Relaxed surfaces of GaSc4S3 (P63/mmc)

Miller indices refer to the conventional cell with roughly a = 3.6 Å, c = 26.0 Å. A slab's termination, or an adsorbate's site, needn't be the most stable one. Unless it was free, the lattice is the bulk crystal's, which may come from another functional.

A (10-11) slab (8 Ga, 24 S and 32 Sc atoms), relaxed in r2SCAN with the first 41 atoms held:
64
Lattice="3.6194 0 0 1.8097 26.3608 0 0 0 30.9799" pbc="T T F"
S 3.619 2.061 11.706
Sc 1.81 10.586 11.675
Sc 3.619 20.697 11.833
S 1.81 15.179 12.225
S 3.619 25.243 12.378
S 3.619 8.946 12.531
Sc 1.81 3.428 12.922
S 1.81 22.064 13.049
Sc 3.619 13.539 13.081
Sc 1.81 7.33 13.389
Sc 3.619 0.296 13.599
Ga 3.619 18.497 13.674
S 1.81 11.876 13.934
Ga 3.619 5.255 14.193
Sc 3.619 23.456 14.268
Sc 1.81 16.422 14.478
S 1.81 1.688 14.818
Sc 3.619 10.213 14.787
Sc 1.81 20.324 14.946
S 3.619 14.806 15.337
S 1.81 24.87 15.49
S 1.81 8.573 15.643
Sc 3.619 3.055 16.034
Sc 1.81 13.166 16.193
S 3.619 21.691 16.162
Sc 3.619 6.957 16.502
Sc 3.619 26.284 16.712
Ga 1.81 18.124 16.787
S 3.619 11.503 17.046
Ga 1.81 4.882 17.305
Sc 1.81 23.083 17.381
Sc 3.619 16.049 17.59
S 3.619 1.315 17.931
Sc 1.81 9.84 17.899
Sc 3.619 19.951 18.058
S 1.81 14.434 18.449
S 3.619 24.497 18.602
S 3.619 8.2 18.755
Sc 1.81 2.682 19.147
Sc 3.619 12.793 19.305
S 1.81 21.318 19.274
Sc 1.81 17.027 8.637
S 3.619 15.244 8.919
Ga 3.619 18.975 9.113
Sc 1.81 20.991 9.134
S 3.619 22.618 9.836
Sc 1.81 13.869 10.116
S 3.619 12.093 10.641
Sc 1.81 0.609 10.664
Ga 1.81 18.762 11.022
Sc 1.81 23.852 11.166
Sc 3.619 16.663 11.277
Sc 1.81 6.721 19.705
Sc 1.81 25.844 19.938
Ga 3.619 4.62 19.967
S 1.81 11.289 20.336
Sc 3.619 22.846 20.433
Sc 3.619 9.515 20.862
S 1.81 0.837 21.13
S 1.81 23.958 21.697
Sc 3.619 2.42 21.868
Ga 1.81 4.431 21.874
S 1.81 8.148 22.061
Sc 3.619 6.369 22.35

A (10-12) slab (8 Ga, 24 S and 32 Sc atoms), relaxed in r2SCAN with the first 30 atoms held:
64
Lattice="3.6194 0 0 0 26.9141 0 0 0 29.1252" pbc="T T F"
S 1.81 14.015 11.723
Sc 1.81 6.084 11.972
Sc 0 19.541 11.972
Sc 0 12.287 12.383
Ga 0 3.93 12.53
S 1.81 0.315 12.739
S 1.81 10.537 13.038
S 0 23.994 13.038
S 1.81 20.758 13.338
Ga 0 17.143 13.547
Sc 0 8.786 13.694
Sc 0 1.532 14.105
Sc 1.81 14.989 14.105
S 1.81 7.058 14.354
Sc 1.81 25.257 14.416
Sc 0 22 14.71
S 0 13.285 14.771
Sc 0 5.354 15.02
Sc 1.81 18.811 15.02
Sc 1.81 11.557 15.432
Ga 1.81 3.2 15.579
S 0 26.499 15.787
S 0 9.807 16.087
S 1.81 23.264 16.087
S 0 20.028 16.386
Ga 1.81 16.413 16.595
Sc 1.81 8.056 16.742
Sc 1.81 0.802 17.153
Sc 0 14.259 17.153
S 0 6.328 17.402
Sc 1.81 16.266 8.329
S 0 14.475 8.457
Sc 1.81 26.6 8.495
Sc 0 23.656 8.681
Ga 0 18.181 8.975
Sc 1.81 20.232 9.122
Sc 1.81 12.973 9.475
S 0 1.156 9.58
S 0 11.156 9.844
S 1.81 24.709 10.067
S 0 21.589 10.25
Sc 1.81 9.572 10.788
Ga 1.81 17.781 10.819
Sc 0 15.635 10.957
Sc 1.81 2.249 11.111
S 0 7.753 11.153
Sc 0 26.017 11.325
Sc 1.81 22.726 11.657
Sc 0 24.464 17.543
S 1.81 12.59 17.971
Sc 1.81 21.217 18.042
Sc 0 18.072 18.052
Ga 0 2.634 18.178
Sc 1.81 4.75 18.173
Sc 0 10.774 18.338
S 1.81 25.667 18.899
S 0 22.494 19.126
S 1.81 9.192 19.279
S 1.81 19.11 19.388
Sc 0 7.378 19.65
Sc 0 0.231 19.823
Ga 1.81 2.229 20.034
S 1.81 5.887 20.681
Sc 0 4.085 20.756

A (10-13) slab (8 Ga, 24 S and 32 Sc atoms), relaxed in r2SCAN with the first 23 atoms held:
64
Lattice="3.6194 0 0 1.8097 27.8117 0 0 0 27.1912" pbc="T T F"
Sc 3.619 10.948 11.661
Sc 3.619 18.204 12.048
S 1.81 9.137 12.121
Sc 1.81 21.408 12.088
Sc 3.619 0.07 12.194
Sc 3.619 24.678 12.153
Sc 3.619 7.325 12.58
S 1.81 5.535 13.047
Ga 3.619 15.648 13.35
Sc 3.619 3.768 13.522
S 1.81 19.264 13.539
S 3.619 22.513 13.596
Sc 1.81 13.446 13.669
S 1.81 25.761 13.652
Ga 1.81 1.566 13.841
S 3.619 11.679 14.144
Sc 1.81 9.889 14.611
Sc 1.81 17.144 14.997
Sc 3.619 20.348 15.038
S 3.619 8.077 15.071
Sc 1.81 23.618 15.103
Sc 3.619 26.822 15.144
Sc 1.81 6.265 15.53
S 3.619 0.062 7.809
S 3.619 13.542 8.034
Sc 1.81 15.334 8.078
Sc 1.81 11.938 8.884
Ga 3.619 17.191 8.898
S 3.619 10.09 9.025
Sc 1.81 1.057 9.228
Sc 3.619 22.592 9.221
Sc 1.81 25.788 9.164
Sc 1.81 19.231 9.268
Sc 1.81 8.408 9.782
S 3.619 6.559 9.966
Sc 1.81 4.801 10.639
Sc 3.619 14.418 10.637
S 3.619 20.421 10.586
S 1.81 23.605 10.649
Ga 1.81 16.587 10.697
S 3.619 26.797 10.701
Ga 3.619 2.612 10.867
S 1.81 12.712 11.247
S 3.619 4.493 15.947
Ga 1.81 14.591 16.281
Ga 3.619 0.595 16.546
Sc 1.81 2.778 16.555
Sc 3.619 12.409 16.55
S 3.619 18.255 16.556
S 1.81 21.411 16.566
S 3.619 24.622 16.577
S 1.81 10.654 17.227
Sc 3.619 8.805 17.408
Sc 3.619 16.099 17.931
Sc 1.81 25.753 17.933
Sc 3.619 22.459 18.044
S 1.81 7.12 18.165
Sc 3.619 5.273 18.306
Sc 1.81 19.247 18.328
Ga 3.619 27.805 18.354
Sc 3.619 1.873 19.136
S 1.81 3.666 19.152
S 1.81 16.985 19.385
S 3.619 20.48 19.537

A (20-23) slab (14 Ga, 42 S and 56 Sc atoms), relaxed in r2SCAN with the first 63 atoms held:
112
Lattice="3.6194 0 0 1.8097 53.1855 0 0 0 29.4257" pbc="T T F"
Ga 3.619 31.463 11.821
S 3.619 8.375 11.919
Sc 3.619 20.147 11.911
S 1.81 38.088 11.949
Sc 1.81 2.844 11.987
S 1.81 14.616 11.979
Ga 3.619 44.713 12.078
S 1.81 27.866 12.236
Sc 1.81 52.863 12.48
Sc 1.81 6.712 12.682
Sc 3.619 12.928 12.737
S 3.619 24.653 12.72
Sc 3.619 36.378 12.703
Sc 1.81 42.594 12.759
Sc 3.619 49.628 12.961
S 1.81 21.44 13.205
Ga 3.619 4.593 13.363
S 1.81 11.218 13.492
Sc 3.619 29.159 13.53
S 1.81 34.691 13.462
S 3.619 40.931 13.521
Sc 1.81 46.462 13.453
Ga 3.619 17.843 13.62
S 1.81 0.996 13.778
Sc 1.81 25.994 14.023
Sc 3.619 9.508 14.246
Sc 3.619 33.027 14.225
Sc 1.81 15.725 14.301
Sc 1.81 39.244 14.28
S 1.81 50.969 14.263
Sc 3.619 22.758 14.503
S 3.619 47.756 14.747
Ga 1.81 30.909 14.906
S 1.81 7.821 15.004
Sc 1.81 19.593 14.996
S 3.619 37.534 15.034
Sc 3.619 2.29 15.072
S 3.619 14.061 15.064
Ga 1.81 44.159 15.163
S 3.619 27.312 15.321
Sc 3.619 52.309 15.565
Sc 3.619 6.158 15.767
Sc 1.81 12.374 15.822
S 1.81 24.099 15.805
Sc 1.81 35.824 15.789
Sc 3.619 42.04 15.844
Sc 1.81 49.074 16.046
S 3.619 20.886 16.29
Ga 1.81 4.039 16.448
S 3.619 34.136 16.547
Sc 3.619 45.908 16.539
S 3.619 10.664 16.577
Sc 1.81 28.605 16.615
S 1.81 40.377 16.606
Ga 1.81 17.289 16.705
S 3.619 0.442 16.864
Sc 3.619 25.439 17.108
Sc 1.81 8.954 17.331
Sc 1.81 32.473 17.31
S 3.619 50.415 17.348
Sc 3.619 15.17 17.386
Sc 3.619 38.69 17.365
Sc 1.81 22.204 17.588
Sc 1.81 16.676 8.502
S 3.619 14.879 8.686
Ga 3.619 18.591 9.1
Sc 1.81 20.603 9.235
Sc 1.81 13.442 9.795
Sc 3.619 43.002 9.899
S 3.619 22.187 10.027
Ga 1.81 45.029 10.17
S 3.619 11.643 10.266
S 1.81 41.257 10.275
Sc 3.619 47.046 10.595
S 3.619 1.553 10.806
Ga 1.81 18.264 10.982
Sc 3.619 16.156 11.12
Sc 3.619 26.501 11.116
Sc 1.81 10.122 11.321
Sc 1.81 23.343 11.435
Sc 3.619 39.8 11.356
S 1.81 48.521 11.547
Ga 3.619 30.338 17.897
Sc 1.81 1.686 18.046
S 3.619 7.342 18.003
Sc 3.619 19.048 18.016
S 1.81 47.132 17.959
S 1.81 13.509 18.307
S 1.81 37.121 18.329
S 1.81 26.679 18.408
Sc 3.619 35.313 18.726
Ga 3.619 3.662 18.761
Sc 1.81 5.777 18.756
Sc 3.619 11.69 18.803
Sc 1.81 51.813 18.813
S 3.619 23.565 18.855
Sc 3.619 48.698 19.11
S 1.81 20.249 19.475
Sc 3.619 27.96 19.611
S 1.81 10.134 19.841
Ga 1.81 30.062 19.775
S 1.81 33.822 19.766
S 1.81 0.015 20.084
Sc 3.619 32.08 20.12
Sc 1.81 24.776 20.216
Sc 3.619 8.276 20.287
S 1.81 49.783 20.406
Sc 3.619 21.804 20.606
Sc 3.619 1.65 20.797
Sc 3.619 4.874 21.324
S 1.81 6.679 21.256
S 1.81 22.927 21.915
